Relaxed surfaces of CdSb2 (I4122)

Miller indices refer to the conventional cell with roughly a = 8.6 Å, c = 5.0 Å. A slab's termination, or an adsorbate's site, needn't be the most stable one. Unless it was free, the lattice is the bulk crystal's, which may come from another functional.

A (110) slab (12 Cd and 24 Sb atoms), relaxed in r2SCAN with the first 22 atoms held:
36
Lattice="6.6766 0 0 2.8306 9.3766 0 0 0 32.9114" pbc="T T F"
Sb 7.126 2.238 11.544
Sb 4.304 2.45 11.544
Sb 5.203 6.927 11.544
Sb 2.381 7.138 11.544
Cd 0 0 13.367
Cd 4.754 4.688 13.367
Sb 4.785 1.278 15.191
Sb 6.645 3.41 15.191
Sb 2.862 5.966 15.191
Sb 4.722 8.099 15.191
Cd 2.377 2.344 16.456
Cd 7.13 7.032 16.456
Sb 5.266 0.106 17.721
Sb 6.164 4.582 17.721
Sb 3.343 4.794 17.721
Sb 4.241 9.271 17.721
Cd 5.715 2.344 19.544
Cd 3.792 7.032 19.544
Sb 0.93 1.066 21.368
Sb 3.823 3.622 21.368
Sb 5.684 5.754 21.368
Sb 8.577 8.31 21.368
Cd 5.252 1.722 8.372
Sb 5.651 5.886 8.93
Sb 8.762 8.189 8.904
Sb 1.171 0.957 9.052
Sb 3.703 3.854 9.082
Cd 7.831 4.748 10.309
Cd 6.429 9.245 10.392
Cd 8.054 4.649 22.345
Cd 3.223 0.034 22.771
Sb 2.531 6.897 23.834
Sb 7.201 2.399 23.923
Sb 5.335 6.903 23.948
Sb 4.315 2.642 24.008
Cd 5.689 0.077 24.465

A (110) slab (12 Cd and 24 Sb atoms), relaxed in r2SCAN:
36
Lattice="5.0674 0 0 0 12.3543 0 0 0 32.9114" pbc="T T F"
Cd 2.534 0 8.044
Sb 3.259 4.968 8.976
Sb 1.808 7.386 8.976
Sb 4.643 1.389 9.056
Sb 0.424 10.965 9.056
Cd 1.452 3.403 10.453
Cd 3.615 8.951 10.453
Sb 3.178 1.279 11.518
Sb 1.889 11.075 11.518
Sb 4.384 4.928 11.589
Sb 0.683 7.426 11.589
Cd 0 0 13.327
Cd 2.534 6.177 13.442
Sb 1.906 1.273 15.135
Sb 3.161 11.081 15.135
Sb 0.631 4.909 15.243
Sb 4.436 7.445 15.243
Cd 3.777 3.089 16.456
Cd 1.29 9.266 16.456
Sb 0.631 1.268 17.668
Sb 4.436 11.087 17.668
Sb 1.906 4.904 17.777
Sb 3.161 7.45 17.777
Cd 2.534 0 19.47
Cd 0 6.177 19.585
Sb 4.384 1.249 21.322
Sb 0.683 11.105 21.322
Sb 3.178 4.898 21.393
Sb 1.889 7.457 21.393
Cd 1.452 2.774 22.458
Cd 3.615 9.58 22.458
Sb 3.259 1.209 23.935
Sb 4.643 4.788 23.856
Sb 0.424 7.566 23.856
Sb 1.808 11.145 23.935
Cd 2.534 6.177 24.868

A (110) slab (6 Cd and 12 Sb atoms), relaxed in r2SCAN with the first 9 atoms held:
18
Lattice="5.0674 0 0 2.5337 6.1771 0 0 0 31.0879" pbc="T T F"
Sb 3.167 1.265 11.544
Sb 4.434 4.912 11.544
Cd 0 0 13.367
Sb 1.9 1.265 15.191
Sb 5.701 4.912 15.191
Cd 3.801 3.089 16.456
Sb 0.633 1.265 17.721
Sb 6.968 4.912 17.721
Cd 2.534 0 19.544
Cd 2.534 0 7.558
Sb 4.556 1.336 9.032
Sb 3.045 4.841 9.032
Cd 1.267 3.089 10.523
Sb 4.415 1.28 21.317
Sb 3.186 4.897 21.317
Cd 1.267 3.089 22.73
Sb 3.173 1.248 23.858
Sb 4.428 4.929 23.858

A (211) slab (10 Cd and 20 Sb atoms), relaxed in r2SCAN with the first 10 atoms held:
30
Lattice="6.6766 0 0 -2.8845 9.3601 0 0 0 28.4101" pbc="T T F"
Sb 5.266 1.283 11.412
Sb -0.031 5.435 11.691
Cd 2.377 3.799 11.938
Sb 2.862 7.356 13.378
Cd 5.715 1.761 14.259
Sb -0.512 4.646 14.366
Sb 3.343 4.805 14.506
Sb -1.954 8.958 14.785
Cd 0.454 7.322 15.032
Sb 3.823 1.518 16.472
Sb -0.02 0.16 7.074
Sb 4.262 6.978 8.233
Sb 1.867 1.716 8.484
Cd 0.58 4.175 8.699
Cd 4.454 0.302 8.808
Sb 0.32 6.979 8.794
Sb 4.755 3.821 10.255
Cd -2.039 7.599 11.071
Sb 1.417 1.114 11.232
Cd 3.805 5.249 17.427
Sb -2.449 8.141 17.444
Sb 1.377 8.308 17.595
Sb 5.702 3.087 17.902
Cd 1.503 1.433 18.251
Sb 1.99 5.022 19.689
Cd 2.82 8.985 20.235
Cd -0.762 5.478 20.295
Sb 5.153 2.379 20.619
Sb 2.32 2.414 20.763
Sb 3.612 6.57 21.434

A (100) slab (16 Cd and 32 Sb atoms), relaxed in r2SCAN:
48
Lattice="8.7358 0 0 0 10.1347 0 0 0 31.8516" pbc="T T F"
Sb 2.244 0.246 7.488
Sb 2.124 6.088 7.488
Cd 0.633 2.389 7.977
Cd 3.735 3.945 7.977
Sb 4.066 7.127 9.314
Sb 0.302 9.342 9.314
Sb 3.946 1.589 9.368
Sb 0.422 4.745 9.368
Sb 2.184 3.167 11.09
Sb 2.184 8.234 11.144
Cd 8.681 1.23 11.319
Cd 4.422 5.105 11.319
Sb 6.552 3.167 11.918
Cd 0.109 6.407 11.876
Cd 4.259 10.062 11.876
Sb 6.552 8.234 11.959
Sb 4.767 6.897 13.719
Sb 8.337 9.572 13.719
Sb 4.768 1.985 13.767
Sb 8.335 4.349 13.767
Sb 6.54 0.645 15.543
Sb 6.564 5.69 15.543
Cd 0.039 7.598 15.785
Cd 4.329 8.871 15.785
Cd 8.697 2.531 16.066
Cd 4.407 3.803 16.066
Sb 2.172 0.622 16.308
Sb 2.196 5.712 16.308
Sb 3.969 1.83 18.133
Sb 0.399 4.505 18.133
Sb 3.967 7.052 18.084
Sb 0.401 9.417 18.084
Sb 2.184 3.167 19.893
Sb 2.184 8.234 19.934
Cd 8.627 1.34 19.975
Cd 4.477 4.995 19.975
Cd 4.314 0.037 20.532
Cd 0.054 6.297 20.532
Sb 6.552 3.167 20.708
Sb 6.552 8.234 20.762
Sb 4.67 2.059 22.537
Sb 8.434 4.275 22.537
Sb 4.79 6.657 22.484
Sb 8.314 9.812 22.484
Cd 8.103 7.457 23.875
Cd 5.001 9.012 23.875
Sb 6.612 1.021 24.363
Sb 6.492 5.314 24.363

A (321) slab (20 Cd and 40 Sb atoms), relaxed in r2SCAN with the first 24 atoms held:
60
Lattice="13.3531 0 0 1.8691 13.2489 0 0 0 25.3324" pbc="T T F"
Sb 4.241 9.052 10.992
Sb 10.918 9.052 10.992
Cd 5.207 11.809 11.015
Cd 11.884 11.809 11.015
Sb 1.42 9.239 11.091
Sb 8.096 9.239 11.091
Sb 3.823 2.354 11.585
Sb 10.5 2.354 11.585
Cd 3.792 6.221 11.562
Cd 10.469 6.221 11.562
Sb 5.684 4.241 12.579
Sb 12.36 4.241 12.579
Cd 1.415 2.708 13.201
Cd 8.092 2.708 13.201
Sb 2.318 13.199 13.178
Sb 8.995 13.199 13.178
Sb 4.304 0.138 13.277
Sb 10.981 0.138 13.277
Cd 1.869 10.369 13.748
Cd 8.546 10.369 13.748
Sb 1.9 6.502 13.771
Sb 8.577 6.502 13.771
Sb 3.761 8.388 14.765
Sb 10.437 8.388 14.765
Sb 2.851 7.074 7.239
Cd 2.882 10.397 7.91
Sb 11.153 8.449 8.219
Sb 4.988 8.735 8.196
Sb 6.015 4.779 8.723
Sb 10.294 5.749 8.659
Cd 13.87 7.777 8.68
Sb 3.228 4.912 9.009
Sb 7.457 11.332 9.28
Sb 14.204 11.499 9.387
Sb 12.896 5.054 9.736
Cd 12.809 2.309 9.783
Cd 6.315 2.323 9.92
Cd 7.672 6.672 9.962
Sb 9.384 13.11 10.331
Sb 0.936 0.039 10.36
Sb 9.191 4.148 15.297
Sb 5.208 4.198 15.405
Sb 2.406 4.257 15.387
Cd 6.253 6.969 15.606
Cd 12.966 6.975 15.57
Cd 12.464 1.32 15.712
Cd 5.595 1.403 15.706
Sb 11.954 4.1 15.865
Sb 6.669 10.848 16.002
Sb 13.413 10.788 16.008
Cd 10.725 11.687 16.379
Cd 3.899 11.09 16.853
Sb 8.336 12.676 17.443
Sb 14.98 12.606 17.529
Sb 3.206 8.335 17.555
Sb 9.822 8.875 17.552
Sb 7.008 8.632 17.754
Sb 13.752 8.565 17.759
Sb 9.958 3.586 17.987
Cd 10.09 6.274 18.122

A (321) slab (20 Cd and 40 Sb atoms), relaxed in r2SCAN with the first 24 atoms held:
60
Lattice="13.3531 0 0 1.8691 13.2489 0 0 0 25.3324" pbc="T T F"
Sb 4.241 9.052 10.992
Sb 10.918 9.052 10.992
Cd 5.207 11.809 11.015
Cd 11.884 11.809 11.015
Sb 1.42 9.239 11.091
Sb 8.096 9.239 11.091
Sb 3.823 2.354 11.585
Sb 10.5 2.354 11.585
Cd 3.792 6.221 11.562
Cd 10.469 6.221 11.562
Sb 5.684 4.241 12.579
Sb 12.36 4.241 12.579
Cd 1.415 2.708 13.201
Cd 8.092 2.708 13.201
Sb 2.318 13.199 13.178
Sb 8.995 13.199 13.178
Sb 4.304 0.138 13.277
Sb 10.981 0.138 13.277
Cd 1.869 10.369 13.748
Cd 8.546 10.369 13.748
Sb 1.9 6.502 13.771
Sb 8.577 6.502 13.771
Sb 3.761 8.388 14.765
Sb 10.437 8.388 14.765
Sb 2.876 7.064 7.228
Cd 2.886 10.416 7.905
Sb 11.163 8.417 8.226
Sb 4.986 8.75 8.191
Sb 6.118 4.773 8.451
Sb 10.322 5.719 8.694
Cd 13.901 7.76 8.684
Sb 3.351 4.933 9.022
Sb 7.475 11.356 9.303
Sb 14.2 11.5 9.386
Cd 12.828 2.315 9.801
Sb 12.942 5.059 9.751
Cd 6.322 2.414 9.882
Cd 7.561 6.655 9.941
Sb 9.394 13.163 10.337
Sb 0.937 0.032 10.363
Sb 9.195 4.147 15.298
Sb 5.169 4.193 15.386
Sb 2.353 4.259 15.44
Cd 12.977 6.983 15.538
Cd 6.249 6.937 15.611
Cd 12.471 1.327 15.706
Cd 5.575 1.409 15.696
Sb 11.958 4.105 15.875
Sb 6.667 10.845 16
Sb 13.406 10.792 16.005
Cd 10.718 11.688 16.353
Cd 3.902 11.137 16.799
Sb 8.334 12.68 17.424
Sb 14.969 12.608 17.533
Sb 3.195 8.373 17.554
Sb 9.816 8.87 17.554
Sb 7 8.623 17.748
Sb 13.741 8.563 17.752
Sb 9.958 3.58 17.991
Cd 10.068 6.267 18.123
